Relaxed structures: SrTeO4

Films of SrTeO4 with (010) faces were cut to different thicknesses. Each has the bulk's composition, and bare surfaces. Indices refer to the conventional cell of the ordered crystal (P2/c). The in-plane lattice was held at the bulk's, and all atoms relaxed.

SrTeO4 (P2/c), relaxed in r2SCAN+rVV10:
{"group": "P2/c", "cell": {"a": 5.47, "b": 6.013, "c": 5.264, "beta": 93.48}, "sites": [["O", "4g", 0.2625, 0.1453, 0.6386], ["O", "4g", 0.3113, 0.413, 0.0542], ["Sr", "2e", 0, 0.188, 0.25], ["Te", "2f", 0.5, 0.3448, 0.75]]}

The (010) surface of SrTeO4 (P2/c), 6.0 Å film, relaxed in HSE06:
12
Lattice="5.2501 0.0541 0 -0.3129 5.4315 0 0 0 17.2837" pbc="T T F"
O 0.544 1.492 6.524
O 1.768 3.967 6.524
Sr 3.938 0.041 6.713
Te 1.156 2.729 7.713
O 2.836 1.728 8.08
O 4.726 3.785 8.08
O 0.211 1.701 9.204
O 2.101 3.758 9.204
Te 3.781 2.756 9.571
Sr 1.313 0.014 10.57
O 3.169 1.519 10.76
O 4.393 3.994 10.76

The (010) surface of SrTeO4 (P2/c), 6.0 Å film, relaxed in PBEsol:
12
Lattice="5.3074 0.0001 0 -0.3725 5.4431 0 0 0 17.2837" pbc="T T F"
O 0.518 1.477 6.495
O 1.763 3.966 6.495
Sr 3.981 0 6.792
Te 1.141 2.722 7.694
O 2.819 1.673 8.089
O 4.769 3.77 8.089
O 0.166 1.673 9.194
O 2.115 3.77 9.194
Te 3.794 2.722 9.59
Sr 1.327 0 10.492
O 3.172 1.477 10.789
O 4.417 3.966 10.789

The (010) surface of SrTeO4 (P2/c), 6.0 Å film, relaxed in r2SCAN:
12
Lattice="5.2741 0.0327 0 -0.3367 5.4607 0 0 0 17.2837" pbc="T T F"
O 0.541 1.493 6.51
O 1.759 3.984 6.51
Sr 3.956 0.025 6.736
Te 1.15 2.739 7.703
O 2.831 1.716 8.083
O 4.743 3.794 8.083
O 0.194 1.7 9.201
O 2.106 3.777 9.201
Te 3.787 2.755 9.58
Sr 1.319 0.008 10.547
O 3.178 1.51 10.774
O 4.396 4 10.774

The (010) surface of SrTeO4 (P2/c), 18.1 Å film, relaxed in HSE06:
36
Lattice="5.2501 0.0541 0 -0.3129 5.4315 0 0 0 29.3507" pbc="T T F"
O 0.543 1.494 6.414
O 1.769 3.965 6.414
Sr 3.938 0.041 6.604
Te 1.156 2.729 7.606
O 2.839 1.714 7.983
O 4.724 3.799 7.983
O 0.212 1.727 9.09
O 2.101 3.731 9.09
Te 3.781 2.756 9.453
Sr 1.313 0.014 10.487
O 3.275 1.459 10.644
O 4.287 4.054 10.644
O 0.652 1.432 12.564
O 1.66 4.026 12.564
Sr 3.938 0.041 12.722
Te 1.156 2.729 13.757
O 2.839 1.739 14.131
O 4.723 3.773 14.131
O 0.214 1.712 15.22
O 2.098 3.746 15.22
Te 3.781 2.756 15.594
Sr 1.313 0.014 16.629
O 3.277 1.459 16.787
O 4.285 4.053 16.787
O 0.65 1.432 18.706
O 1.662 4.027 18.706
Sr 3.938 0.041 18.864
Te 1.156 2.729 19.898
O 2.837 1.754 20.261
O 4.726 3.758 20.261
O 0.214 1.687 21.368
O 2.099 3.772 21.368
Te 3.781 2.756 21.744
Sr 1.313 0.014 22.747
O 3.168 1.521 22.936
O 4.394 3.992 22.936

The (010) surface of SrTeO4 (P2/c), 18.1 Å film, relaxed in PBEsol:
36
Lattice="5.3074 0.0001 0 -0.3725 5.4431 0 0 0 29.3507" pbc="T T F"
O 0.519 1.478 6.494
O 1.762 3.965 6.494
Sr 3.981 0 6.79
Te 1.141 2.722 7.696
O 2.823 1.658 8.103
O 4.766 3.785 8.103
O 0.165 1.7 9.188
O 2.116 3.743 9.188
Te 3.794 2.722 9.577
Sr 1.327 0 10.528
O 3.284 1.414 10.781
O 4.305 4.029 10.781
O 0.632 1.415 12.535
O 1.649 4.028 12.535
Sr 3.981 0 12.789
Te 1.141 2.722 13.742
O 2.82 1.683 14.145
O 4.768 3.76 14.145
O 0.167 1.683 15.206
O 2.114 3.76 15.206
Te 3.794 2.722 15.609
Sr 1.327 0 16.562
O 3.286 1.415 16.816
O 4.303 4.028 16.816
O 0.63 1.414 18.57
O 1.651 4.029 18.57
Sr 3.981 0 18.823
Te 1.141 2.722 19.774
O 2.819 1.7 20.163
O 4.77 3.743 20.163
O 0.169 1.658 21.248
O 2.112 3.785 21.248
Te 3.794 2.722 21.655
Sr 1.327 0 22.561
O 3.172 1.478 22.857
O 4.416 3.965 22.857

The (010) surface of SrTeO4 (P2/c), 18.1 Å film, relaxed in r2SCAN:
36
Lattice="5.2741 0.0327 0 -0.3367 5.4607 0 0 0 29.3507" pbc="T T F"
O 0.541 1.495 6.458
O 1.759 3.982 6.458
Sr 3.956 0.025 6.684
Te 1.15 2.739 7.655
O 2.832 1.699 8.048
O 4.742 3.811 8.048
O 0.192 1.726 9.143
O 2.109 3.751 9.143
Te 3.787 2.755 9.524
Sr 1.319 0.008 10.507
O 3.283 1.452 10.721
O 4.291 4.058 10.721
O 0.648 1.436 12.546
O 1.652 4.041 12.546
Sr 3.956 0.025 12.759
Te 1.15 2.739 13.745
O 2.83 1.724 14.141
O 4.745 3.786 14.141
O 0.192 1.708 15.21
O 2.108 3.769 15.21
Te 3.787 2.755 15.606
Sr 1.319 0.008 16.591
O 3.285 1.453 16.805
O 4.289 4.057 16.805
O 0.646 1.436 18.63
O 1.654 4.041 18.63
Sr 3.956 0.025 18.844
Te 1.15 2.739 19.827
O 2.829 1.742 20.208
O 4.746 3.767 20.208
O 0.195 1.683 21.303
O 2.105 3.794 21.303
Te 3.787 2.755 21.696
Sr 1.319 0.008 22.666
O 3.178 1.512 22.892
O 4.396 3.998 22.892

The (010) surface of SrTeO4 (P2/c), 18.1 Å film, relaxed in r2SCAN+rVV10:
36
Lattice="5.2645 0.0174 0 -0.3519 5.4589 0 0 0 29.3507" pbc="T T F"
O 0.536 1.491 6.525
O 1.745 3.977 6.525
Sr 3.948 0.013 6.772
Te 1.14 2.734 7.722
O 2.815 1.686 8.123
O 4.73 3.799 8.123
O 0.178 1.722 9.203
O 2.102 3.746 9.203
Te 3.772 2.742 9.594
Sr 1.316 0.004 10.537
O 3.268 1.442 10.79
O 4.277 4.043 10.79
O 0.638 1.434 12.544
O 1.643 4.033 12.544
Sr 3.948 0.013 12.798
Te 1.14 2.734 13.742
O 2.809 1.71 14.151
O 4.736 3.775 14.151
O 0.177 1.701 15.2
O 2.104 3.766 15.2
Te 3.772 2.742 15.608
Sr 1.316 0.004 16.553
O 3.27 1.443 16.807
O 4.275 4.042 16.807
O 0.636 1.434 18.561
O 1.645 4.034 18.561
Sr 3.948 0.013 18.813
Te 1.14 2.734 19.757
O 2.81 1.73 20.148
O 4.734 3.755 20.148
O 0.182 1.677 21.227
O 2.098 3.791 21.227
Te 3.772 2.742 21.629
Sr 1.316 0.004 22.579
O 3.168 1.499 22.826
O 4.377 3.985 22.826
